Relaxed structures: P41212 SiO2(001) on F-43m BeSe(110)

3 cells of SiO2(001) on 4 of BeSe(110), with [110] along [1-10]; the film is strained by +4.1% and −1.9% in the plane and −0.7% along its normal. The learned potential PET-MAD placed the film on the substrate, for up to three pairs of terminations. DFT then relaxed up to 6 Å on each side of the interface, with the rest of the substrate held and the rest of the film rigid, and the same atoms of each slab alone.

The interface (40 Be, 66 O, 40 Se and 33 Si atoms), relaxed in r2SCAN+rVV10:
179
Lattice="-7.291 0 0 -3.6455 -10.311 0 0 0 50.4" pbc="T T F"
Se -7.289 -9.103 7.018
Se -3.643 -9.103 7.018
Se -7.289 -3.948 7.018
Se -3.643 -3.948 7.018
Be -9.112 -8.102 7.566
Be -5.466 -8.102 7.566
Be -5.466 -2.946 7.566
Be -1.821 -2.946 7.566
Be -7.288 -10.3 8.896
Be -3.643 -10.3 8.896
Be -7.288 -5.144 8.896
Be -3.643 -5.144 8.896
Se -9.112 -6.44 8.958
Se -5.467 -6.44 8.958
Se -5.467 -1.284 8.958
Se -1.821 -1.284 8.958
Se -7.29 -9.031 10.765
Se -3.645 -9.031 10.765
Be -9.112 -7.738 10.787
Be -5.467 -7.738 10.787
Se -7.29 -3.875 10.765
Se -3.645 -3.875 10.765
Be -5.467 -2.582 10.787
Be -1.821 -2.582 10.787
Se -9.114 -6.444 12.586
Se -5.468 -6.444 12.586
Be -7.291 -5.155 12.586
Be -3.646 -5.155 12.586
Se -5.468 -1.289 12.586
Se -1.823 -1.289 12.586
Be -3.646 0 12.586
Be 0 0 12.586
Se -7.291 -9.022 14.409
Se -3.646 -9.022 14.409
Be -9.114 -7.733 14.409
Be -5.468 -7.733 14.409
Se -7.291 -3.867 14.409
Se -3.646 -3.867 14.409
Be -5.468 -2.578 14.409
Be -1.823 -2.578 14.409
Se -9.114 -6.444 16.232
Se -5.468 -6.444 16.232
Be -7.291 -5.155 16.232
Be -3.646 -5.155 16.232
Se -5.468 -1.289 16.232
Se -1.823 -1.289 16.232
Be -3.646 0 16.232
Be 0 0 16.232
Se -7.291 -9.022 18.055
Se -3.646 -9.022 18.055
Be -9.114 -7.733 18.055
Be -5.468 -7.733 18.055
Se -7.291 -3.867 18.055
Se -3.646 -3.867 18.055
Be -5.468 -2.578 18.055
Be -1.823 -2.578 18.055
Be -7.279 -5.183 19.829
Se -1.822 -1.261 19.848
Be -7.29 -10.29 19.881
Be -3.648 -10.291 19.889
Se -9.109 -6.484 19.925
Se -5.479 -6.475 19.865
Be -3.659 -5.183 19.865
Se -5.464 -1.261 19.895
Se -3.635 -3.866 21.617
Se -7.265 -3.796 21.567
Be -1.841 -2.578 21.636
Se -3.661 -9.024 21.735
Be -5.428 -2.566 21.715
Se -7.281 -9.088 21.802
Be -9.101 -7.803 21.781
Be -5.443 -7.668 21.764
Be -7.14 -5.323 23.016
Be -3.616 -0.537 23.194
Be -4.532 -10.043 23.509
Se -5.425 -6.37 23.538
Se -9.024 -6.265 23.52
Be -3.809 -4.893 23.605
Se -1.849 -1.631 23.571
Se -5.535 -1.391 23.711
O -5.084 -9.125 24.505
O -3.909 -3.991 24.795
Si -4.972 -2.974 25.369
Si -8.425 -6.916 25.661
Si -5.923 -8.989 25.837
O -7.202 -7.955 25.767
O -6.372 -3.676 25.845
O -9.886 -7.413 26.137
O -3.015 -0.068 26.201
O -8.049 -5.571 26.46
O -4.469 -2.16 26.668
O -4.842 -8.658 27.001
Si -6.895 -4.609 27.068
Si -3.371 -1.172 27.306
Si -3.376 -8.103 27.382
O -5.678 -5.525 27.631
O -2.055 -2 27.712
O -9.589 -9.2 27.88
O -7.526 -3.769 28.297
O -3.691 -7.071 28.576
O -3.98 -0.46 28.626
Si -4.801 -5.95 28.925
Si -1.135 -2.566 28.905
Si -8.509 -9.491 29.054
O -7.518 -8.259 29.408
O -3.899 -4.711 29.392
O -7.42 -1.398 29.412
O -5.778 -6.429 30.124
O -2.068 -3.041 30.146
O -9.387 -9.819 30.357
Si -6.996 -7.341 30.66
Si -3.351 -3.904 30.66
Si -6.996 -0.467 30.66
O -4.607 -9.876 31.122
O -8.253 -6.439 31.122
O -4.607 -3.002 31.122
O -6.51 -8.24 31.909
O -2.865 -4.803 31.909
O -6.51 -1.366 31.909
Si -5.55 -9.454 32.363
Si -9.195 -6.017 32.363
Si -5.55 -2.58 32.363
O -2.88 -7.222 32.81
O -6.526 -3.785 32.81
O -2.88 -0.348 32.81
O -4.61 -9.035 33.609
O -8.256 -5.598 33.609
O -4.61 -2.161 33.609
Si -3.36 -8.118 34.064
Si -7.006 -4.681 34.064
Si -3.36 -1.244 34.064
O -9.393 -9.019 34.524
O -5.748 -5.582 34.524
O -2.103 -2.145 34.524
O -3.846 -7.219 35.313
O -7.492 -3.782 35.313
O -3.846 -0.345 35.313
Si -8.453 -9.443 35.766
Si -4.808 -6.006 35.766
Si -1.162 -2.569 35.766
O -7.478 -8.236 36.214
O -3.833 -4.8 36.214
O -7.478 -1.363 36.214
O -9.391 -9.861 37.013
O -5.746 -6.424 37.013
O -2.1 -2.987 37.013
Si -6.996 -7.341 37.468
Si -3.351 -3.904 37.468
Si -6.996 -0.467 37.468
O -4.607 -9.876 37.929
O -8.253 -6.439 37.929
O -4.607 -3.002 37.929
O -6.512 -8.239 38.722
O -2.866 -4.802 38.722
O -6.512 -1.365 38.722
Si -5.538 -9.445 39.174
Si -9.183 -6.008 39.174
Si -5.538 -2.571 39.174
O -2.824 -7.23 39.656
O -6.469 -3.793 39.656
O -2.824 -0.356 39.656
O -4.609 -8.992 40.413
O -8.254 -5.555 40.413
O -4.609 -2.118 40.413
Si -3.361 -8.089 40.907
Si -7.006 -4.652 40.907
Si -3.361 -1.215 40.907
O -9.423 -8.993 41.428
O -5.777 -5.556 41.428
O -2.132 -2.119 41.428
O -3.924 -7.171 42.114
O -7.569 -3.734 42.114
O -3.924 -0.297 42.114
Si -9.088 -10.195 42.444
Si -5.442 -6.758 42.444
Si -1.797 -3.321 42.444
O -6.425 -7.426 43.374
O -2.78 -3.989 43.374
O -6.425 -0.552 43.374

The strained slab of P41212 SiO2(001) alone (66 O and 33 Si atoms), relaxed in r2SCAN+rVV10:
99
Lattice="-7.291 0 0 -3.6455 -10.311 0 0 0 33.6" pbc="T T F"
O -5.486 -8.809 7.176
O -3.698 -4.198 8.205
Si -5.905 -9.075 8.606
Si -4.745 -3.385 8.927
O -7.162 -7.978 9.141
O -9.895 -7.382 9.144
O -6.324 -3.704 9.091
O -2.983 -0.159 9.1
Si -8.363 -7.026 9.225
O -8.118 -5.528 9.633
O -4.753 -8.901 9.818
O -4.523 -2.111 9.863
Si -3.442 -8.192 10.325
Si -6.948 -4.596 10.278
Si -3.324 -1.107 10.317
O -5.751 -5.527 10.829
O -2.055 -1.989 10.788
O -9.543 -9.137 10.903
O -3.824 -7.177 11.53
O -7.595 -3.785 11.497
O -3.885 -0.346 11.639
Si -4.803 -6.011 12.043
Si -1.187 -2.531 12.018
Si -8.501 -9.464 12.097
O -7.55 -8.208 12.495
O -3.844 -4.809 12.517
O -7.446 -1.394 12.52
O -5.743 -6.464 13.278
O -2.125 -2.99 13.258
O -9.388 -9.854 13.386
Si -7 -7.35 13.764
Si -3.355 -3.913 13.764
Si -7 -0.476 13.764
O -4.612 -9.885 14.226
O -8.257 -6.448 14.226
O -4.612 -3.011 14.226
O -6.514 -8.249 15.013
O -2.869 -4.812 15.013
O -6.514 -1.375 15.013
Si -5.554 -9.463 15.466
Si -9.199 -6.026 15.466
Si -5.554 -2.589 15.466
O -2.885 -7.231 15.914
O -6.53 -3.794 15.914
O -2.885 -0.357 15.914
O -4.614 -9.044 16.712
O -8.26 -5.607 16.712
O -4.614 -2.17 16.712
Si -3.365 -8.127 17.168
Si -7.01 -4.69 17.168
Si -3.365 -1.253 17.168
O -9.398 -9.028 17.628
O -5.752 -5.591 17.628
O -2.107 -2.154 17.628
O -3.85 -7.228 18.417
O -7.496 -3.791 18.417
O -3.85 -0.354 18.417
Si -8.457 -9.452 18.87
Si -4.812 -6.015 18.87
Si -1.166 -2.578 18.87
O -7.483 -8.245 19.318
O -3.837 -4.809 19.318
O -7.483 -1.371 19.318
O -9.396 -9.87 20.117
O -5.75 -6.433 20.117
O -2.105 -2.996 20.117
Si -7 -7.35 20.572
Si -3.355 -3.913 20.572
Si -7 -0.476 20.572
O -4.612 -9.885 21.033
O -8.257 -6.448 21.033
O -4.612 -3.011 21.033
O -6.516 -8.248 21.826
O -2.87 -4.811 21.826
O -6.516 -1.374 21.826
Si -5.542 -9.454 22.278
Si -9.188 -6.017 22.278
Si -5.542 -2.58 22.278
O -2.828 -7.239 22.76
O -6.473 -3.802 22.76
O -2.828 -0.365 22.76
O -4.613 -9.001 23.517
O -8.259 -5.564 23.517
O -4.613 -2.127 23.517
Si -3.365 -8.098 24.011
Si -7.011 -4.661 24.011
Si -3.365 -1.224 24.011
O -9.427 -9.002 24.532
O -5.782 -5.565 24.532
O -2.136 -2.128 24.532
O -3.928 -7.18 25.218
O -7.574 -3.743 25.218
O -3.928 -0.306 25.218
Si -9.092 -10.204 25.548
Si -5.447 -6.767 25.548
Si -1.801 -3.33 25.548
O -6.43 -7.435 26.478
O -2.784 -3.998 26.478
O -6.429 -0.561 26.478

The interface (40 Be, 66 O, 40 Se and 33 Si atoms), relaxed in r2SCAN+rVV10:
179
Lattice="-7.291 0 0 -3.6455 -10.311 0 0 0 50.4" pbc="T T F"
Se -7.289 -9.103 7.215
Se -3.643 -9.103 7.215
Se -7.289 -3.948 7.215
Se -3.643 -3.948 7.215
Be -9.112 -8.102 7.763
Be -5.466 -8.102 7.763
Be -5.466 -2.946 7.763
Be -1.821 -2.946 7.763
Be -7.288 -10.3 9.093
Be -3.643 -10.3 9.093
Be -7.288 -5.144 9.093
Be -3.643 -5.144 9.093
Se -9.112 -6.44 9.155
Se -5.467 -6.44 9.155
Se -5.467 -1.284 9.155
Se -1.821 -1.284 9.155
Se -7.29 -9.031 10.962
Se -3.645 -9.031 10.962
Be -9.112 -7.738 10.984
Be -5.467 -7.738 10.984
Se -7.29 -3.875 10.962
Se -3.645 -3.875 10.962
Be -5.467 -2.582 10.984
Be -1.821 -2.582 10.984
Se -9.114 -6.444 12.784
Se -5.468 -6.444 12.784
Be -7.291 -5.155 12.784
Be -3.646 -5.155 12.784
Se -5.468 -1.289 12.784
Se -1.823 -1.289 12.784
Be -3.646 0 12.784
Be 0 0 12.784
Se -7.291 -9.022 14.606
Se -3.646 -9.022 14.606
Be -9.114 -7.733 14.606
Be -5.468 -7.733 14.606
Se -7.291 -3.867 14.606
Se -3.646 -3.867 14.606
Be -5.468 -2.578 14.606
Be -1.823 -2.578 14.606
Se -9.114 -6.444 16.429
Se -5.468 -6.444 16.429
Be -7.291 -5.155 16.429
Be -3.646 -5.155 16.429
Se -5.468 -1.289 16.429
Se -1.823 -1.289 16.429
Be -3.646 0 16.429
Be 0 0 16.429
Se -7.291 -9.022 18.252
Se -3.646 -9.022 18.252
Be -9.114 -7.733 18.252
Be -5.468 -7.733 18.252
Se -7.291 -3.867 18.252
Se -3.646 -3.867 18.252
Be -5.468 -2.578 18.252
Be -1.823 -2.578 18.252
Se -5.472 -1.3 20.031
Be -3.671 -0.02 20.03
Se -9.109 -6.419 20.096
Se -5.465 -6.434 20.053
Be -7.273 -5.149 20.101
Be -3.635 -5.149 20.054
Se -1.82 -1.321 20.137
Be -7.281 -0.009 20.071
Se -7.379 -8.96 21.779
Se -3.661 -9.011 21.84
Be -5.498 -7.774 21.832
Se -3.642 -3.922 21.888
Be -5.433 -2.522 21.87
Be -9.213 -7.64 21.97
Se -7.218 -3.874 21.992
Be -1.828 -2.675 21.974
Be -3.75 -0.22 23.185
Be -3.978 -5.373 23.704
Be -6.206 -4.919 23.671
Se -5.475 -1.284 23.686
Be -10.643 -10.021 23.809
Se -5.571 -6.904 23.773
Se -1.86 -1.139 23.752
Se -9.222 -6.367 23.921
O -4.988 -4.291 24.485
O -10.462 -9.172 25.018
Si -9.757 -7.883 25.601
Si -2.667 -1.422 25.895
Si -5.005 -3.623 25.963
O -3.749 -2.599 26.141
O -6.525 -3.109 26.208
O -6.936 -10.3 26.261
O -8.461 -8.224 26.543
O -3.48 -7.035 26.532
O -1.333 -1.623 26.761
O -4.822 -4.797 27.045
Si -7.423 -9.176 27.329
Si -7.326 -2.337 27.386
Si -3.765 -5.874 27.594
O -6.169 -8.308 27.88
O -2.408 -5.061 27.914
O -6.252 -1.302 27.977
O -8.059 -9.93 28.624
O -7.883 -3.256 28.583
O -4.414 -6.555 28.899
Si -8.84 -4.434 29.119
Si -5.298 -7.881 29.18
Si -5.248 -0.893 29.172
O -4.271 -9.063 29.59
O -7.829 -5.575 29.624
O -4.253 -2.095 29.62
O -2.535 -3.948 30.312
O -6.26 -7.531 30.426
O -6.149 -0.522 30.454
Si -3.772 -9.93 30.86
Si -7.418 -6.492 30.86
Si -3.772 -3.055 30.86
O -8.675 -7.394 31.322
O -5.029 -3.957 31.322
O -1.383 -0.52 31.322
O -3.286 -9.031 32.109
O -6.932 -5.594 32.109
O -3.286 -2.157 32.109
Si -9.617 -7.817 32.563
Si -5.971 -4.38 32.563
Si -2.326 -0.943 32.563
O -6.948 -10.049 33.01
O -3.302 -6.612 33.01
O -6.948 -3.175 33.01
O -8.677 -8.236 33.809
O -5.032 -4.799 33.809
O -1.386 -1.362 33.809
Si -7.428 -9.152 34.264
Si -3.782 -5.715 34.264
Si -7.428 -2.279 34.264
O -6.17 -8.251 34.724
O -2.524 -4.814 34.724
O -6.17 -1.377 34.724
O -7.913 -10.051 35.513
O -4.268 -6.614 35.513
O -7.913 -3.177 35.513
Si -5.229 -7.828 35.966
Si -1.584 -4.391 35.966
Si -5.229 -0.954 35.966
O -4.255 -9.034 36.414
O -7.9 -5.597 36.414
O -4.255 -2.16 36.414
O -6.168 -7.409 37.213
O -2.522 -3.972 37.213
O -6.168 -0.535 37.213
Si -3.772 -9.93 37.668
Si -7.418 -6.492 37.668
Si -3.772 -3.055 37.668
O -8.675 -7.394 38.129
O -5.029 -3.957 38.129
O -1.383 -0.52 38.129
O -3.304 -9.018 38.92
O -6.95 -5.581 38.92
O -3.304 -2.144 38.92
Si -9.61 -7.82 39.372
Si -5.965 -4.383 39.372
Si -2.319 -0.946 39.372
O -6.891 -10.012 39.819
O -3.245 -6.575 39.819
O -6.891 -3.138 39.819
O -8.704 -8.286 40.622
O -5.058 -4.849 40.622
O -1.413 -1.412 40.622
Si -7.445 -9.172 41.088
Si -3.799 -5.735 41.088
Si -7.445 -2.298 41.088
O -6.269 -8.191 41.609
O -2.623 -4.754 41.609
O -6.269 -1.317 41.609
O -7.873 -10.198 42.263
O -4.228 -6.761 42.263
O -7.873 -3.324 42.263
Si -4.906 -8.198 42.458
Si -8.552 -4.761 42.458
Si -4.906 -1.324 42.458
O -4.303 -9.381 43.182
O -7.948 -5.944 43.182
O -4.303 -2.507 43.182

The strained slab of P41212 SiO2(001) alone (66 O and 33 Si atoms), relaxed in r2SCAN+rVV10:
99
Lattice="-7.291 0 0 -3.6455 -10.311 0 0 0 32" pbc="T T F"
O -4.725 -4.137 6.593
Si -5.086 -3.725 8.006
O -10.62 -9.67 8.066
O -6.573 -3.107 8.398
Si -10.04 -8.353 8.529
O -6.938 -10.21 8.594
O -3.977 -2.488 8.589
Si -2.879 -1.42 8.648
O -3.482 -6.952 8.661
O -1.373 -1.661 8.951
O -8.546 -8.174 9.123
O -4.924 -4.79 9.271
Si -7.319 -2.38 9.586
Si -7.43 -9.157 9.746
Si -3.818 -5.803 9.768
O -6.165 -8.304 10.23
O -2.454 -5.037 10.165
O -6.314 -1.329 10.288
O -7.934 -3.259 10.803
O -8.028 -10.016 10.976
O -4.364 -6.57 11.094
Si -1.574 -4.443 11.37
Si -5.257 -7.843 11.487
Si -5.297 -0.957 11.469
O -4.239 -9.039 11.887
O -7.859 -5.585 11.908
O -4.273 -2.131 11.903
O -2.532 -3.94 12.59
O -6.212 -7.487 12.735
O -6.162 -0.546 12.762
Si -3.771 -9.93 13.15
Si -7.417 -6.493 13.15
Si -3.771 -3.056 13.15
O -8.673 -7.395 13.612
O -5.028 -3.958 13.612
O -1.382 -0.521 13.612
O -3.285 -9.032 14.4
O -6.931 -5.595 14.4
O -3.285 -2.158 14.4
Si -9.615 -7.818 14.853
Si -5.97 -4.381 14.853
Si -2.324 -0.944 14.853
O -6.946 -10.05 15.3
O -3.301 -6.613 15.3
O -6.946 -3.176 15.3
O -8.676 -8.237 16.099
O -5.031 -4.8 16.099
O -1.385 -1.363 16.099
Si -7.426 -9.153 16.554
Si -3.781 -5.716 16.554
Si -7.426 -2.279 16.554
O -6.168 -8.252 17.014
O -2.523 -4.815 17.014
O -6.168 -1.378 17.014
O -7.912 -10.052 17.803
O -4.267 -6.615 17.803
O -7.912 -3.178 17.803
Si -5.228 -7.829 18.256
Si -1.583 -4.392 18.256
Si -5.228 -0.955 18.256
O -4.253 -9.035 18.704
O -7.899 -5.598 18.704
O -4.253 -2.161 18.704
O -6.166 -7.41 19.503
O -2.521 -3.973 19.503
O -6.166 -0.536 19.503
Si -3.771 -9.93 19.958
Si -7.417 -6.493 19.958
Si -3.771 -3.056 19.958
O -8.673 -7.395 20.419
O -5.028 -3.958 20.419
O -1.382 -0.521 20.419
O -3.303 -9.019 21.21
O -6.949 -5.582 21.21
O -3.303 -2.145 21.21
Si -9.609 -7.821 21.662
Si -5.963 -4.384 21.662
Si -2.318 -0.947 21.662
O -6.889 -10.013 22.109
O -3.244 -6.576 22.109
O -6.889 -3.139 22.109
O -8.702 -8.287 22.912
O -5.057 -4.85 22.912
O -1.411 -1.413 22.912
Si -7.444 -9.173 23.378
Si -3.798 -5.736 23.378
Si -7.444 -2.299 23.378
O -6.268 -8.192 23.899
O -2.622 -4.755 23.899
O -6.268 -1.318 23.899
O -7.872 -10.199 24.553
O -4.226 -6.762 24.553
O -7.872 -3.325 24.553
Si -4.905 -8.199 24.748
Si -8.55 -4.762 24.748
Si -4.905 -1.325 24.748
O -4.302 -9.382 25.472
O -7.947 -5.945 25.472
O -4.302 -2.508 25.472
